Relaxed structures from a DFT study of one Ca atom on free-standing graphene with a six-atom hole (one ring)

They can include metastable forms and reference structures, such as a clean host or a free molecule. Learned potentials proposed many of the starting structures, and made any amorphous part.

A slab (C66Ca, net moment 1.1 μB), relaxed in r2SCAN+rVV10:
67
Lattice="14.7285 0 0 -7.3642 12.7552 0 0 0 14" pbc="T T F"
Ca 0.062 0.014 0.033
C 3.691 0.735 0.025
C 6.178 0.715 0.021
C 8.644 0.714 0.018
C 11.131 0.733 0.022
C 2.439 1.387 0.026
C 4.94 1.423 0.023
C 7.409 1.42 0.022
C 9.879 1.424 0.023
C 12.381 1.389 0.027
C 2.501 2.797 0.027
C 4.952 2.836 0.027
C 7.41 2.84 0.03
C 9.866 2.837 0.034
C 12.319 2.797 0.035
C 0.041 2.92 0.031
C -1.186 3.545 0.037
C 1.272 3.54 0.03
C 3.721 3.534 0.029
C 6.182 3.548 0.033
C 8.635 3.547 0.039
C 11.094 3.535 0.04
C -1.182 4.97 0.043
C 1.272 4.967 0.034
C 3.727 4.959 0.035
C 6.183 4.963 0.043
C 0.045 5.673 0.04
C 2.503 5.674 0.035
C 4.953 5.674 0.041
C 0.047 7.094 0.04
C 2.504 7.09 0.036
C 4.959 7.093 0.043
C -1.182 7.801 0.045
C 1.272 7.801 0.035
C 3.73 7.798 0.037
C 6.191 7.81 0.049
C -1.179 9.216 0.038
C 1.273 9.216 0.029
C 3.728 9.218 0.033
C 6.217 9.235 0.046
C -2.411 9.926 0.041
C 0.046 9.925 0.028
C 2.503 9.927 0.025
C 4.963 9.931 0.035
C -4.799 11.299 0.044
C -2.408 11.34 0.031
C 0.048 11.345 0.021
C 2.503 11.341 0.019
C 4.908 11.313 0.028
C -3.647 12.055 0.032
C -1.182 12.054 0.023
C 1.274 12.053 0.017
C 3.739 12.054 0.02
C 8.635 4.962 0.051
C 11.092 4.959 0.051
C -2.413 5.674 0.051
C 7.408 5.671 0.052
C 9.864 5.674 0.057
C -2.411 7.088 0.053
C 7.41 7.091 0.056
C 9.859 7.092 0.062
C -3.64 7.797 0.058
C 8.627 7.807 0.061
C -3.633 9.213 0.053
C 8.601 9.233 0.058
C -4.872 9.924 0.054
C 7.41 9.991 0.051

A slab (C66Ca, net moment 1 μB), relaxed in r2SCAN+rVV10:
67
Lattice="14.7285 0 0 -7.3642 12.7552 0 0 0 14" pbc="T T F"
Ca 14.708 0.012 0.024
C 3.645 0.73 0.03
C 6.131 0.712 0.025
C 8.597 0.711 0.019
C 11.084 0.73 0.018
C 2.394 1.385 0.032
C 4.895 1.42 0.03
C 7.363 1.416 0.023
C 9.832 1.419 0.018
C 12.335 1.381 0.019
C 2.457 2.796 0.033
C 4.908 2.833 0.031
C 7.365 2.836 0.023
C 9.821 2.833 0.016
C 12.274 2.79 0.017
C 0.005 2.915 0.026
C -1.226 3.535 0.02
C 1.232 3.54 0.03
C 3.678 3.531 0.033
C 6.138 3.543 0.027
C 8.591 3.543 0.018
C 11.051 3.53 0.014
C -1.227 4.963 0.016
C 1.227 4.965 0.025
C 3.682 4.956 0.029
C 6.139 4.959 0.024
C 8.59 4.959 0.015
C 11.047 4.954 0.011
C -2.458 5.669 0.011
C -0.001 5.669 0.018
C 2.458 5.67 0.026
C 4.908 5.669 0.026
C 7.364 5.667 0.019
C 9.819 5.67 0.011
C -2.459 7.085 0.009
C -0.001 7.089 0.014
C 2.457 7.085 0.02
C 4.913 7.088 0.022
C 7.364 7.088 0.017
C 9.813 7.089 0.01
C -3.687 7.795 0.009
C -1.229 7.796 0.01
C 1.225 7.796 0.015
C 3.683 7.791 0.02
C 6.145 7.804 0.019
C 8.581 7.806 0.013
C -3.683 9.214 0.013
C -1.228 9.212 0.011
C 1.224 9.211 0.014
C 3.678 9.209 0.018
C 6.171 9.229 0.019
C 8.554 9.233 0.016
C -4.921 9.929 0.016
C -2.459 9.923 0.014
C -0.003 9.921 0.013
C 2.454 9.921 0.016
C 4.914 9.918 0.019
C 7.361 9.988 0.018
C -4.863 11.311 0.022
C -2.457 11.338 0.02
C -0.001 11.341 0.016
C 2.453 11.335 0.016
C 4.843 11.293 0.019
C -1.23 12.05 0.02
C 1.226 12.048 0.017
C 3.69 12.049 0.018
C -3.695 12.051 0.024

A slab (C66Ca, net moment 1.1 μB), relaxed in r2SCAN+rVV10:
67
Lattice="14.7285 0 0 -7.3642 12.7552 0 0 0 14" pbc="T T F"
C 3.67 0.706 6.989
C 6.134 0.707 6.983
C 8.591 0.706 6.984
C 11.056 0.705 6.993
C 2.501 1.446 6.992
C 4.906 1.419 6.985
C 7.361 1.414 6.983
C 9.816 1.42 6.989
C 12.208 1.461 7
C -0.001 2.768 7.005
C 2.446 2.829 6.993
C 4.906 2.833 6.987
C 7.363 2.835 6.987
C 9.819 2.834 6.994
C 12.281 2.835 7.002
C -1.192 3.527 7.005
C 1.192 3.524 6.999
C 3.681 3.542 6.991
C 6.136 3.544 6.989
C 8.588 3.544 6.993
C 11.042 3.547 7.001
C 1.218 4.95 6.998
C -1.218 4.952 7.004
C 3.679 4.962 6.995
C 6.136 4.959 6.998
C 8.59 4.959 7.003
C 11.049 4.963 7.005
C -2.45 5.668 7.006
C -0.001 5.668 7
C 2.45 5.667 6.996
C 4.905 5.67 6.999
C 7.362 5.666 7.005
C 9.82 5.671 7.008
C -2.455 7.086 7.006
C 0.001 7.088 6.998
C 2.456 7.086 6.997
C 4.906 7.086 7.005
C 7.364 7.087 7.013
C 9.821 7.086 7.014
C -3.683 7.801 7.011
C -1.226 7.798 7.001
C 1.225 7.797 6.995
C 3.681 7.8 7.001
C 6.137 7.793 7.012
C 8.591 7.79 7.017
C -3.686 9.225 7.008
C -1.227 9.212 6.997
C 1.227 9.212 6.992
C 3.687 9.226 7
C 6.137 9.22 7.013
C 8.595 9.215 7.017
C 7.368 9.84 7.016
C -2.457 9.923 6.999
C -0.001 9.92 6.991
C 2.456 9.923 6.993
C -4.91 9.963 7.011
C 4.907 9.963 7.004
C -2.47 11.336 6.993
C 0 11.34 6.986
C 2.468 11.336 6.99
C -4.973 11.372 7.003
C 4.97 11.373 7.001
C -3.723 12.027 6.994
C -1.235 12.045 6.986
C 1.231 12.044 6.985
C 3.718 12.025 6.993
Ca 7.346 12.745 7.006

A slab (C66), relaxed in r2SCAN+rVV10:
66
Lattice="14.7285 0 0 -7.3642 12.7552 0 0 0 14" pbc="T T F"
C 3.728 0.718 0.035
C 6.187 0.712 0.038
C 8.632 0.712 0.044
C 4.962 1.427 0.039
C 7.41 1.421 0.042
C 9.858 1.427 0.048
C 2.578 1.466 0.043
C 2.505 2.837 0.048
C 4.957 2.84 0.04
C 7.41 2.842 0.04
C 9.862 2.84 0.047
C 3.736 3.551 0.043
C 6.187 3.55 0.039
C 8.632 3.55 0.041
C 11.084 3.55 0.049
C -1.18 4.973 0.049
C 1.272 4.974 0.048
C 3.73 4.969 0.041
C 6.186 4.963 0.035
C 8.634 4.963 0.035
C 11.09 4.969 0.042
C -2.412 5.677 0.042
C 0.046 5.676 0.046
C 2.503 5.677 0.042
C 4.954 5.674 0.035
C 7.41 5.668 0.031
C 9.865 5.674 0.034
C -2.41 7.09 0.035
C 0.046 7.096 0.041
C 2.501 7.09 0.039
C 4.952 7.087 0.03
C 7.41 7.088 0.023
C 9.868 7.087 0.026
C -3.635 7.795 0.026
C -1.179 7.801 0.036
C 1.27 7.801 0.039
C 3.726 7.795 0.034
C 6.184 7.79 0.023
C 8.636 7.79 0.019
C -3.628 9.214 0.022
C -1.177 9.214 0.033
C 1.268 9.214 0.037
C 3.719 9.213 0.034
C 6.187 9.213 0.019
C 8.633 9.213 0.011
C 7.41 9.835 0.009
C -4.859 9.927 0.014
C -2.407 9.924 0.027
C 0.046 9.922 0.036
C 2.498 9.924 0.038
C 4.951 9.927 0.028
C -4.787 11.298 0.016
C -2.403 11.337 0.028
C 0.046 11.343 0.037
C 2.494 11.337 0.041
C 4.878 11.297 0.037
C -3.636 12.046 0.026
C 3.727 12.046 0.045
C -1.177 12.052 0.035
C 1.268 12.052 0.042
C 11.092 0.718 0.051
C 12.242 1.466 0.059
C 12.315 2.837 0.057
C 0.046 2.928 0.059
C -1.178 3.551 0.056
C 1.269 3.551 0.052
